Tetragonal Fr2PtI4 from first principles

This crystal was modelled from Fr2PtCl4 (P4/mmm; itself a constructed crystal) by replacing Cl by I.

The geometry is from r2SCAN (our DFT code, 500 eV cutoff) under symmetry constraints. Values from the hybrid HSE06 (our DFT code) and PBEsol (our DFT code) follow a separate relaxation.

Computing times, on virtual CPUs of a shared AMD EPYC server
Method | k-points | One run
r2SCAN (our DFT code) | 3×3×5 | 55 s on 1 CPU
PBEsol (our DFT code) | 3×3×5 | 40 s on 1 CPU
r2SCAN+D3(BJ) (our DFT code) | 3×3×5 | 36 s on 1 CPU
DD-RSH-CAM (VASP) | 2×2×3 | not given
HSE06 (our DFT code) | 3×3×4 | 45 s on 4 CPUs
One run is the wall time to compute the 7-atom cell from scratch, at fixed geometry with those k-points, plus any analysis of its bands, orbitals and charges, which differs between methods. One run of DD-RSH-CAM (VASP) leaves out the run for its permittivity. Semilocal runs correct the energies, forces and stresses of HSE06 (our DFT code) for a coarse k-mesh, and a single run's time leaves them out.

Spin-orbit coupling is left out of the properties listed below, though the crystal holds I and Pt. The formation energy's elemental references include the I2 molecule. The HSE06 k-mesh is coarse, which can put its gap about 0.05 eV off.

The crystal is tetragonal (P4/mmm). Its primitive cell in extended XYZ format, in Å:
7
Lattice="5.9329 0 5.9329 5.9329 0 -5.9329 0 5.379 0" pbc="T T T"
I 2.637 0 0
I 9.229 0 0
I 5.933 0 3.296
I 5.933 0 -3.296
Pt 0 0 0
Fr 2.966 2.69 -2.966
Fr 2.966 2.69 2.966

Fr has 8 I at 4.02 Å; Pt has 4 I at 2.64 Å.

At 0 K, r2SCAN finds no imaginary vibration at the zone centre.

Property | Method and value
Band gap (eV) | r2SCAN gives 1.78, HSE06 gives 2.67, PBEsol gives 1.50
Formation energy (eV/atom) | r2SCAN gives −1.210, HSE06 gives −1.168, PBEsol gives −1.077
Volume per atom (Å³) | r2SCAN gives 54.10, HSE06 gives 55.20, PBEsol gives 50.73
Mean static permittivity | r2SCAN gives 5.1, PBEsol gives 5.7
Bulk modulus (GPa) | HSE06 gives 7, PBEsol gives 8
Harmonic-mean electron mass (m_e) | r2SCAN gives 0.764, HSE06 gives 0.725

In r2SCAN the gap is direct; the valence edge is mainly I p and Pt d; the conduction edge is mainly I p and Pt d. The hybrid DD-RSH-CAM in the program VASP disagrees on the band gap, giving 4.02 eV.